Relaxed surfaces of Pt2Cu (Pnma)

Miller indices refer to the conventional cell with roughly a = 7.8 Å, b = 2.8 Å, c = 8.2 Å. A slab's termination, or an adsorbate's site, needn't be the most stable one. Unless it was free, the lattice is the bulk crystal's, which may come from another functional.

A (210) slab (16 Cu and 32 Pt atoms), relaxed in r2SCAN:
48
Lattice="8.1455 0 0 0 9.4123 0 0 0 20.932" pbc="T T F"
Pt 0.678 1.961 7.135
Pt 6.05 1.953 7.149
Pt 3.394 6.667 7.135
Pt 6.168 6.659 7.149
Cu 3.416 1.977 7.153
Pt 2.008 4.313 7.151
Pt 4.73 4.293 7.15
Cu 7.455 4.328 7.175
Cu 0.657 6.684 7.153
Pt 2.065 9.019 7.151
Cu 4.763 9.034 7.175
Pt 7.488 8.999 7.15
Pt 2.126 1.212 9.343
Cu 4.763 1.172 9.333
Pt 0.654 3.553 9.35
Pt 1.947 5.918 9.343
Cu 7.455 5.878 9.333
Pt 3.419 8.259 9.35
Pt 7.493 1.123 9.408
Cu 3.397 3.52 9.366
Pt 6.028 3.486 9.373
Pt 4.725 5.829 9.408
Cu 0.676 8.226 9.366
Pt 6.19 8.192 9.373
Pt 3.421 0.414 11.524
Pt 0.652 5.12 11.524
Pt 6.199 0.325 11.589
Cu 0.69 0.365 11.599
Cu 4.749 2.723 11.566
Pt 7.491 2.69 11.582
Pt 2.118 2.757 11.559
Pt 6.02 5.031 11.589
Cu 3.383 5.071 11.599
Pt 4.727 7.397 11.582
Cu 7.469 7.429 11.566
Pt 1.955 7.463 11.559
Cu 0.691 1.915 13.757
Pt 6.138 1.93 13.781
Pt 3.415 1.951 13.782
Pt 2.096 4.29 13.783
Cu 4.73 4.266 13.779
Pt 7.467 4.282 13.797
Cu 3.382 6.621 13.757
Pt 6.081 6.636 13.781
Pt 0.658 6.657 13.782
Pt 1.977 8.997 13.783
Pt 4.751 8.989 13.797
Cu 7.489 8.972 13.779

A (210) slab with H added as an adsorbate (16 Cu, 1 H and 32 Pt atoms), relaxed in r2SCAN with the first 24 atoms held:
49
Lattice="8.1455 0 0 0 9.4123 0 0 0 20.932" pbc="T T F"
Pt 0.678 1.961 5.885
Cu 3.416 1.977 5.903
Pt 6.05 1.953 5.899
Pt 2.008 4.313 5.901
Pt 4.73 4.293 5.9
Cu 7.455 4.328 5.925
Cu 0.657 6.684 5.903
Pt 3.394 6.667 5.885
Pt 6.168 6.659 5.899
Pt 2.065 9.019 5.901
Cu 4.763 9.034 5.925
Pt 7.488 8.999 5.9
Pt 2.126 1.212 8.093
Cu 4.763 1.172 8.083
Cu 3.397 3.52 8.116
Pt 6.028 3.486 8.123
Pt 0.654 3.553 8.1
Pt 1.947 5.918 8.093
Cu 7.455 5.878 8.083
Cu 0.676 8.226 8.116
Pt 6.19 8.192 8.123
Pt 3.419 8.259 8.1
Pt 7.493 1.123 8.158
Pt 4.725 5.829 8.158
Pt 6.198 0.329 10.338
Cu 0.691 0.371 10.347
Pt 3.407 0.405 10.287
Cu 4.748 2.725 10.311
Pt 7.494 2.698 10.329
Pt 2.117 2.762 10.305
Pt 6.021 5.035 10.337
Pt 0.659 5.135 10.287
Cu 3.383 5.074 10.348
Pt 4.726 7.399 10.333
Cu 7.469 7.43 10.327
Pt 1.947 7.465 10.317
Cu 0.696 1.949 12.508
Pt 6.146 1.944 12.529
Pt 3.435 1.974 12.528
Pt 2.102 4.294 12.532
Cu 4.737 4.276 12.535
Pt 7.466 4.292 12.546
Cu 3.385 6.623 12.499
Pt 6.059 6.631 12.538
Pt 4.774 8.996 12.549
Cu 7.473 8.995 12.532
Pt 0.648 6.639 12.583
Pt 2.007 9.057 12.564
H 0.944 8.124 13.552

A (210) slab with H added as an adsorbate (16 Cu, 1 H and 32 Pt atoms), relaxed in r2SCAN with the first 24 atoms held:
49
Lattice="8.1455 0 0 0 9.4123 0 0 0 20.932" pbc="T T F"
Pt 0.678 1.961 5.885
Cu 3.416 1.977 5.903
Pt 6.05 1.953 5.899
Pt 2.008 4.313 5.901
Pt 4.73 4.293 5.9
Cu 7.455 4.328 5.925
Cu 0.657 6.684 5.903
Pt 3.394 6.667 5.885
Pt 6.168 6.659 5.899
Pt 2.065 9.019 5.901
Cu 4.763 9.034 5.925
Pt 7.488 8.999 5.9
Pt 2.126 1.212 8.093
Cu 4.763 1.172 8.083
Cu 3.397 3.52 8.116
Pt 6.028 3.486 8.123
Pt 0.654 3.553 8.1
Pt 1.947 5.918 8.093
Cu 7.455 5.878 8.083
Cu 0.676 8.226 8.116
Pt 6.19 8.192 8.123
Pt 3.419 8.259 8.1
Pt 7.493 1.123 8.158
Pt 4.725 5.829 8.158
Pt 6.199 0.327 10.337
Cu 0.688 0.372 10.345
Pt 3.42 0.411 10.27
Cu 4.746 2.726 10.315
Pt 7.487 2.708 10.34
Pt 2.117 2.761 10.306
Pt 6.02 5.038 10.346
Pt 0.653 5.124 10.284
Cu 3.381 5.076 10.347
Pt 4.73 7.392 10.339
Cu 7.465 7.428 10.329
Pt 1.948 7.46 10.313
Cu 0.689 1.923 12.509
Pt 6.128 1.925 12.529
Pt 3.409 1.96 12.533
Pt 2.107 4.296 12.529
Cu 4.724 4.27 12.526
Cu 3.371 6.637 12.509
Pt 1.977 9.023 12.528
Pt 4.736 9.009 12.546
Cu 7.485 9.001 12.533
Pt 7.459 4.252 12.576
Pt 0.681 6.697 12.564
Pt 6.042 6.665 12.565
H 7.477 5.835 13.497

A (210) slab with O2H added as an adsorbate (16 Cu, 1 H, 2 O and 32 Pt atoms), relaxed in r2SCAN with the first 24 atoms held:
51
Lattice="8.1455 0 0 0 9.4123 0 0 0 20.932" pbc="T T F"
Pt 0.678 1.961 5.885
Cu 3.416 1.977 5.903
Pt 6.05 1.953 5.899
Pt 2.008 4.313 5.901
Pt 4.73 4.293 5.9
Cu 7.455 4.328 5.925
Cu 0.657 6.684 5.903
Pt 3.394 6.667 5.885
Pt 6.168 6.659 5.899
Pt 2.065 9.019 5.901
Cu 4.763 9.034 5.925
Pt 7.488 8.999 5.9
Pt 2.126 1.212 8.093
Cu 4.763 1.172 8.083
Cu 3.397 3.52 8.116
Pt 6.028 3.486 8.123
Pt 0.654 3.553 8.1
Pt 1.947 5.918 8.093
Cu 7.455 5.878 8.083
Cu 0.676 8.226 8.116
Pt 6.19 8.192 8.123
Pt 3.419 8.259 8.1
Pt 7.493 1.123 8.158
Pt 4.725 5.829 8.158
Pt 6.196 0.322 10.319
Cu 0.703 0.363 10.329
Pt 3.425 0.412 10.262
Cu 4.751 2.725 10.311
Pt 7.493 2.679 10.318
Pt 2.121 2.757 10.297
Pt 0.655 5.122 10.283
Cu 3.389 5.074 10.349
Cu 7.468 7.415 10.317
Pt 1.952 7.453 10.339
Pt 6.026 5.038 10.36
Pt 4.752 7.385 10.374
Cu 7.512 9.044 12.448
Cu 0.695 1.919 12.507
Pt 3.417 1.949 12.53
Pt 6.13 1.926 12.524
Cu 4.728 4.244 12.524
Pt 7.479 4.239 12.508
Pt 2.109 4.271 12.526
Cu 3.371 6.618 12.519
Pt 1.989 9.03 12.532
Pt 4.738 9.003 12.534
Pt 6.043 6.634 12.616
Pt 0.691 6.678 12.562
O 6.586 6.658 14.536
O 8.067 6.696 14.622
H 0.064 7.607 14.934

A (210) slab with O2H added as an adsorbate (16 Cu, 1 H, 2 O and 32 Pt atoms), relaxed in r2SCAN with the first 24 atoms held:
51
Lattice="8.1455 0 0 0 9.4123 0 0 0 20.932" pbc="T T F"
Pt 0.678 1.961 5.885
Cu 3.416 1.977 5.903
Pt 6.05 1.953 5.899
Pt 2.008 4.313 5.901
Pt 4.73 4.293 5.9
Cu 7.455 4.328 5.925
Cu 0.657 6.684 5.903
Pt 3.394 6.667 5.885
Pt 6.168 6.659 5.899
Pt 2.065 9.019 5.901
Cu 4.763 9.034 5.925
Pt 7.488 8.999 5.9
Pt 2.126 1.212 8.093
Cu 4.763 1.172 8.083
Cu 3.397 3.52 8.116
Pt 6.028 3.486 8.123
Pt 0.654 3.553 8.1
Pt 1.947 5.918 8.093
Cu 7.455 5.878 8.083
Cu 0.676 8.226 8.116
Pt 6.19 8.192 8.123
Pt 3.419 8.259 8.1
Pt 7.493 1.123 8.158
Pt 4.725 5.829 8.158
Cu 0.714 0.361 10.34
Pt 3.439 0.42 10.267
Cu 4.774 2.735 10.348
Pt 7.503 2.695 10.321
Pt 2.136 2.768 10.294
Pt 6.03 5.031 10.349
Pt 0.621 5.107 10.318
Cu 3.395 5.084 10.339
Pt 4.753 7.409 10.324
Pt 1.973 7.455 10.294
Cu 7.492 7.451 10.299
Pt 6.219 0.373 10.391
Cu 0.777 1.89 12.461
Pt 3.437 1.953 12.508
Pt 2.151 4.307 12.518
Cu 4.699 4.386 12.528
Pt 0.728 6.679 12.538
Cu 3.421 6.658 12.509
Pt 6.15 6.685 12.503
Pt 2.031 8.988 12.535
Pt 4.768 8.986 12.549
Cu 7.562 8.952 12.538
Pt 6.244 1.839 12.595
Pt 7.582 4.314 12.584
O 6.647 3.227 14.146
O 5.371 3.896 14.556
H 5.727 4.686 14.996

A (210) slab with O2H added as an adsorbate (16 Cu, 1 H, 2 O and 32 Pt atoms), relaxed in r2SCAN with the first 24 atoms held:
51
Lattice="8.1455 0 0 0 9.4123 0 0 0 20.932" pbc="T T F"
Pt 0.678 1.961 5.885
Cu 3.416 1.977 5.903
Pt 6.05 1.953 5.899
Pt 2.008 4.313 5.901
Pt 4.73 4.293 5.9
Cu 7.455 4.328 5.925
Cu 0.657 6.684 5.903
Pt 3.394 6.667 5.885
Pt 6.168 6.659 5.899
Pt 2.065 9.019 5.901
Cu 4.763 9.034 5.925
Pt 7.488 8.999 5.9
Pt 2.126 1.212 8.093
Cu 4.763 1.172 8.083
Cu 3.397 3.52 8.116
Pt 6.028 3.486 8.123
Pt 0.654 3.553 8.1
Pt 1.947 5.918 8.093
Cu 7.455 5.878 8.083
Cu 0.676 8.226 8.116
Pt 6.19 8.192 8.123
Pt 3.419 8.259 8.1
Pt 7.493 1.123 8.158
Pt 4.725 5.829 8.158
Pt 6.198 0.322 10.327
Cu 0.686 0.389 10.322
Pt 3.415 0.416 10.258
Cu 4.741 2.72 10.301
Pt 7.472 2.711 10.334
Pt 2.125 2.782 10.329
Pt 0.648 5.119 10.266
Pt 4.736 7.394 10.348
Pt 1.914 7.475 10.3
Pt 6.011 5.036 10.395
Cu 3.363 5.079 10.377
Cu 7.441 7.4 10.369
Cu 0.649 1.869 12.491
Pt 3.398 1.914 12.539
Pt 6.109 1.91 12.514
Cu 4.675 4.211 12.506
Cu 3.344 6.627 12.488
Pt 1.961 9.024 12.506
Pt 4.715 9.001 12.524
Cu 7.488 8.965 12.489
Pt 7.42 4.227 12.607
Pt 5.931 6.592 12.625
Pt 0.746 6.684 12.585
Pt 2.077 4.195 12.658
O 0.635 5.115 13.837
O 6.232 6.861 14.555
H 5.412 6.645 15.018
